Relaxed surfaces of ScAl7Cu24 (Pm-3m)

Miller indices refer to the conventional cell with roughly a = 7.3 Å. A slab's termination, or an adsorbate's site, needn't be the most stable one. Unless it was free, the lattice is the bulk crystal's, which may come from another functional.

A (111) slab (21 Al, 72 Cu and 3 Sc atoms), relaxed in r2SCAN with the first 32 atoms held:
96
Lattice="10.367 0 0 5.1835 8.9781 0 0 0 25.5395" pbc="T T F"
Sc 0 0 11.689
Cu 2.655 0 11.689
Al 5.184 0 11.689
Cu 7.712 0 11.689
Cu 3.892 2.247 11.696
Cu 6.475 2.247 11.696
Cu 1.328 2.299 11.689
Cu 9.039 2.299 11.689
Al 2.592 4.489 11.689
Cu 5.184 4.484 11.696
Al 7.775 4.489 11.689
Cu 10.367 4.494 11.682
Cu 3.856 6.679 11.689
Cu 6.511 6.679 11.689
Cu 9.075 6.731 11.682
Cu 11.659 6.731 11.682
Cu 3.892 0.756 13.805
Cu 6.475 0.756 13.805
Cu 2.6 2.993 13.805
Al 5.184 2.993 13.805
Cu 7.767 2.993 13.805
Al 10.367 2.993 13.805
Cu 3.892 5.23 13.805
Cu 6.475 5.23 13.805
Cu 9.039 5.219 13.754
Cu 11.695 5.219 13.754
Al 7.775 7.482 13.805
Cu 10.367 7.518 13.754
Al 12.959 7.482 13.805
Cu 1.328 0.766 13.857
Cu 9.039 0.766 13.857
Cu 5.184 7.445 13.857
Sc 5.184 2.993 7.12
Al 10.367 3.015 7.322
Al 7.795 7.471 7.322
Al 12.939 7.471 7.322
Cu 1.299 0.75 7.479
Cu 9.068 0.75 7.479
Cu 9.067 5.235 7.497
Cu 11.667 5.235 7.497
Cu 5.184 7.478 7.479
Cu 10.367 7.486 7.497
Cu 3.858 0.679 7.56
Cu 6.509 0.679 7.56
Cu 2.517 3.002 7.56
Cu 7.85 3.002 7.56
Cu 3.842 5.297 7.56
Cu 6.525 5.297 7.56
Cu 10.367 1.549 9.503
Al 10.367 5.985 9.549
Cu 6.525 8.204 9.503
Cu 14.209 8.204 9.503
Al 2.579 1.489 9.596
Cu 5.184 1.507 9.577
Al 7.788 1.489 9.596
Cu 3.897 3.736 9.577
Cu 6.47 3.736 9.577
Cu 9.086 3.756 9.61
Cu 11.648 3.756 9.61
Al 5.184 6 9.596
Cu 7.796 5.991 9.61
Cu 12.938 5.991 9.61
Cu 9.076 8.209 9.61
Cu 11.658 8.209 9.61
Cu 5.184 1.501 15.897
Cu 10.367 1.48 15.91
Cu 3.891 3.739 15.897
Cu 6.476 3.739 15.897
Cu 9.045 3.688 15.893
Cu 11.689 3.688 15.893
Cu 7.717 5.989 15.893
Cu 13.017 5.989 15.893
Cu 6.465 8.238 15.91
Cu 14.269 8.238 15.91
Cu 9.038 8.279 15.893
Cu 11.696 8.279 15.893
Al 2.608 1.505 15.951
Al 7.759 1.505 15.951
Al 5.184 5.967 15.951
Sc 10.367 5.985 16.035
Cu 2.576 0.002 17.988
Cu 7.791 0.002 17.988
Cu 1.29 2.23 17.988
Cu 9.077 2.23 17.988
Cu 3.897 2.25 17.988
Cu 6.47 2.25 17.988
Cu 5.184 4.478 17.988
Cu 3.897 6.746 17.988
Cu 6.47 6.746 17.988
Cu 10.367 4.437 18.128
Al 7.786 4.495 18.056
Al 12.948 4.495 18.056
Cu 9.026 6.76 18.128
Cu 11.708 6.76 18.128
Al 10.367 8.966 18.056
Al 0 0 18.155

A (100) slab (14 Al, 48 Cu and 2 Sc atoms), relaxed in r2SCAN with the first 32 atoms held:
64
Lattice="7.3306 0 0 0 7.3306 0 0 0 27.7224" pbc="T T F"
Cu 1.877 0 11.064
Cu 5.453 0 11.064
Cu 3.665 1.839 11.103
Cu 0 1.877 11.064
Cu 1.839 3.665 11.103
Cu 5.492 3.665 11.103
Cu 0 5.453 11.064
Cu 3.665 5.492 11.103
Sc 0 0 12.942
Al 3.665 0 12.942
Cu 1.877 1.877 12.942
Cu 5.453 1.877 12.942
Al 0 3.665 12.942
Al 3.665 3.665 12.942
Cu 1.877 5.453 12.942
Cu 5.453 5.453 12.942
Cu 1.877 0 14.819
Cu 5.453 0 14.819
Cu 3.665 1.839 14.781
Cu 0 1.877 14.819
Cu 1.839 3.665 14.781
Cu 5.492 3.665 14.781
Cu 0 5.453 14.819
Cu 3.665 5.492 14.781
Al 0 0 16.607
Al 3.665 0 16.607
Cu 1.839 1.839 16.607
Cu 5.492 1.839 16.607
Al 0 3.665 16.607
Al 3.665 3.665 16.607
Cu 1.839 5.492 16.607
Cu 5.492 5.492 16.607
Cu 1.812 0 7.583
Cu 5.519 0 7.583
Cu 0 1.812 7.583
Cu 3.665 1.836 7.564
Cu 1.836 3.665 7.564
Cu 5.495 3.665 7.564
Cu 0 5.519 7.583
Cu 3.665 5.495 7.564
Al 3.665 0 9.23
Al 0 3.665 9.23
Al 0 0 9.33
Cu 1.838 1.838 9.302
Cu 5.492 1.838 9.302
Al 3.665 3.665 9.264
Cu 1.838 5.492 9.302
Cu 5.492 5.492 9.302
Cu 1.816 0 18.448
Cu 5.515 0 18.448
Cu 0 1.816 18.448
Cu 3.665 1.814 18.365
Cu 1.814 3.665 18.365
Cu 5.516 3.665 18.365
Cu 0 5.515 18.448
Cu 3.665 5.516 18.365
Cu 1.911 1.911 20.119
Cu 5.419 1.911 20.119
Cu 1.911 5.419 20.119
Cu 5.419 5.419 20.119
Al 3.665 3.665 20.206
Al 3.665 0 20.275
Al 0 3.665 20.275
Sc 0 0 20.556

A (211) slab (28 Al, 96 Cu and 4 Sc atoms), relaxed in r2SCAN with the first 48 atoms held:
128
Lattice="10.367 0 0 0 12.6969 0 0 0 27.6481" pbc="T T F"
Cu 3.892 4.239 11.934
Cu 6.475 4.239 11.934
Cu 3.856 10.529 11.913
Cu 6.511 10.529 11.913
Cu 1.292 10.581 11.924
Cu 9.075 10.581 11.924
Cu 1.328 4.232 11.986
Cu 9.039 4.232 11.986
Al 0 0 12.68
Cu 2.528 0 12.68
Sc 5.184 0 12.68
Cu 7.839 0 12.68
Al 0 6.348 12.68
Cu 2.6 6.348 12.68
Al 5.184 6.348 12.68
Cu 7.767 6.348 12.68
Cu 1.292 2.116 13.435
Cu 9.075 2.116 13.435
Cu 3.856 2.168 13.446
Cu 6.511 2.168 13.446
Cu 1.328 8.465 13.373
Cu 3.892 8.458 13.425
Cu 6.475 8.458 13.425
Cu 9.039 8.465 13.373
Cu 0 10.633 14.14
Cu 0 4.225 14.181
Al 2.592 4.232 14.176
Cu 5.184 4.239 14.171
Al 7.775 4.232 14.176
Cu 5.184 10.529 14.213
Al 2.592 10.581 14.176
Al 7.775 10.581 14.176
Cu 1.292 0.007 14.927
Cu 9.075 0.007 14.927
Cu 1.328 6.297 14.906
Cu 3.892 6.348 14.917
Cu 6.475 6.348 14.917
Cu 9.039 6.297 14.906
Cu 3.856 0 14.979
Cu 6.511 0 14.979
Al 0 2.116 15.672
Cu 2.583 2.116 15.672
Al 5.184 2.116 15.672
Cu 7.784 2.116 15.672
Sc 0 8.465 15.672
Cu 2.655 8.465 15.672
Al 5.184 8.465 15.672
Cu 7.712 8.465 15.672
Cu 1.31 10.713 7.681
Cu 3.891 10.737 7.7
Cu 6.476 10.737 7.7
Cu 9.057 10.713 7.681
Al 2.583 0.115 8.061
Al 7.784 0.115 8.061
Cu 0 0.077 8.276
Cu 5.184 0.114 8.257
Cu 1.333 2.055 9.039
Cu 9.034 2.055 9.039
Cu 3.881 2.151 8.973
Cu 6.486 2.151 8.973
Cu 3.9 8.573 9.048
Cu 6.467 8.573 9.048
Cu 1.303 8.514 9.051
Cu 9.064 8.514 9.051
Sc 0 4.346 9.362
Al 5.184 4.289 9.55
Al 0 10.562 9.73
Cu 2.654 4.203 9.769
Cu 7.713 4.203 9.769
Cu 2.577 10.597 9.769
Al 5.184 10.628 9.787
Cu 7.79 10.597 9.769
Cu 3.9 6.335 10.344
Cu 6.467 6.335 10.344
Cu 3.831 0.031 10.385
Cu 6.536 0.031 10.385
Cu 1.358 6.352 10.451
Cu 9.009 6.352 10.451
Cu 1.292 12.682 10.47
Cu 9.075 12.682 10.47
Cu 5.184 2.187 11.141
Cu 0 2.148 11.206
Al 2.602 2.116 11.218
Al 7.765 2.116 11.218
Cu 0 8.412 11.201
Al 2.613 8.422 11.167
Cu 5.184 8.408 11.201
Al 7.754 8.422 11.167
Cu 1.282 4.264 16.373
Cu 3.905 4.282 16.421
Cu 6.462 4.282 16.421
Cu 9.085 4.264 16.373
Cu 1.339 10.629 16.392
Cu 3.907 10.585 16.403
Cu 6.46 10.585 16.403
Cu 9.029 10.629 16.392
Cu 5.184 6.4 17.125
Cu 0 12.64 17.123
Al 2.612 12.677 17.226
Cu 5.184 12.683 17.179
Al 7.755 12.677 17.226
Cu 0 6.286 17.298
Al 2.599 6.325 17.324
Al 7.768 6.325 17.324
Cu 1.281 2.017 17.798
Cu 9.086 2.017 17.798
Cu 3.919 2.131 17.815
Cu 6.448 2.131 17.815
Cu 3.896 8.44 17.886
Cu 6.471 8.44 17.886
Cu 1.319 8.413 17.952
Cu 9.048 8.413 17.952
Cu 2.486 4.039 18.51
Cu 7.881 4.039 18.51
Al 0 4.091 18.608
Cu 2.596 10.48 18.576
Cu 7.771 10.48 18.576
Al 5.184 10.43 18.739
Al 0 10.455 18.652
Sc 5.184 4.373 18.914
Cu 1.286 12.518 19.353
Cu 3.884 12.469 19.381
Cu 6.483 12.469 19.381
Cu 9.081 12.518 19.353
Cu 5.184 1.772 19.915
Cu 0 1.872 19.888
Al 2.623 1.887 19.956
Al 7.744 1.887 19.956

A (110) slab (14 Al, 48 Cu and 2 Sc atoms), relaxed in r2SCAN with the first 32 atoms held:
64
Lattice="7.3306 0 0 0 10.367 0 0 0 23.9754" pbc="T T F"
Cu 1.877 1.328 10.014
Cu 5.453 1.328 10.014
Cu 1.877 9.039 10.014
Cu 5.453 9.039 10.014
Cu 1.839 3.892 10.05
Cu 5.492 3.892 10.05
Cu 1.839 6.475 10.05
Cu 5.492 6.475 10.05
Sc 0 0 11.342
Al 3.665 0 11.342
Cu 3.665 2.6 11.342
Cu 0 2.655 11.342
Al 0 5.184 11.342
Al 3.665 5.184 11.342
Cu 0 7.712 11.342
Cu 3.665 7.767 11.342
Cu 1.839 3.892 12.634
Cu 5.492 3.892 12.634
Cu 1.839 6.475 12.634
Cu 5.492 6.475 12.634
Cu 1.877 1.328 12.669
Cu 5.453 1.328 12.669
Cu 1.877 9.039 12.669
Cu 5.453 9.039 12.669
Cu 3.665 0 13.942
Al 0 2.592 13.934
Al 3.665 2.592 13.934
Cu 0 5.184 13.87
Cu 3.665 5.184 13.925
Al 0 7.775 13.934
Al 3.665 7.775 13.934
Cu 0 0 13.997
Cu 1.832 1.279 7.569
Cu 5.498 1.279 7.569
Cu 1.78 3.911 7.608
Cu 5.551 3.911 7.608
Cu 1.78 6.456 7.608
Cu 5.551 6.456 7.608
Cu 1.832 9.088 7.569
Cu 5.498 9.088 7.569
Cu 0 0 8.621
Al 3.665 2.623 8.596
Al 3.665 7.744 8.596
Cu 3.665 0 8.694
Al 0 2.55 8.709
Cu 3.665 5.184 8.675
Al 0 7.817 8.709
Cu 0 5.184 8.769
Cu 1.853 1.286 15.3
Cu 5.477 1.286 15.3
Cu 1.828 3.888 15.25
Cu 5.502 3.888 15.25
Cu 1.828 6.479 15.25
Cu 5.502 6.479 15.25
Cu 1.853 9.081 15.3
Cu 5.477 9.081 15.3
Cu 0 2.488 16.358
Cu 3.665 2.603 16.412
Al 3.665 5.184 16.429
Cu 3.665 7.764 16.412
Cu 0 7.879 16.358
Al 0 0 16.537
Al 3.665 0 16.474
Sc 0 5.184 16.719
